Relaxed surfaces of TlYS2 (R-3m)

Miller indices refer to the conventional cell with roughly a = 4.0 Å, c = 22.3 Å. A slab's termination, or an adsorbate's site, needn't be the most stable one. Unless it was free, the lattice is the bulk crystal's, which may come from another functional.

A (0001) slab (8 S, 4 Tl and 4 Y atoms), relaxed in r2SCAN+rVV10:
16
Lattice="3.9945 0 0 0 6.9186 0 0 0 30.2129" pbc="T T F"
Tl 0 0.109 8.027
S 0 2.269 9.921
S 1.997 5.812 9.851
Y 0 4.592 11.34
Y 1.997 1.168 11.41
S 1.997 3.498 12.852
S 0 6.878 12.883
Tl 1.997 5.76 15.062
Tl 0 2.312 15.15
S 1.997 1.194 17.33
S 0 4.574 17.361
Y 0 6.904 18.803
Y 1.997 3.48 18.873
S 1.997 5.802 20.292
S 0 2.259 20.362
Tl 1.997 1.044 22.185

A (0001) slab (12 S, 6 Tl and 6 Y atoms), relaxed in r2SCAN+rVV10 with the first 10 atoms held:
24
Lattice="3.9945 0 0 0 6.9186 0 0 0 37.6694" pbc="T T F"
Tl 0 2.306 15.106
Tl 1.997 5.766 15.106
S 1.997 1.153 17.342
S 0 4.612 17.342
Y 0 0 18.835
Y 1.997 3.459 18.835
S 0 2.306 20.327
S 1.997 5.766 20.327
Tl 1.997 1.153 22.563
Tl 0 4.612 22.563
Tl 0 0.111 8.027
S 0 2.272 9.921
S 1.997 5.81 9.851
Y 0 4.594 11.341
Y 1.997 1.166 11.409
S 1.997 3.495 12.855
S 0 6.881 12.882
S 0 0.038 24.788
S 1.997 3.424 24.814
Y 0 2.325 26.328
Y 1.997 5.753 26.26
S 0 4.647 27.749
S 1.997 1.109 27.818
Tl 0 6.808 29.642
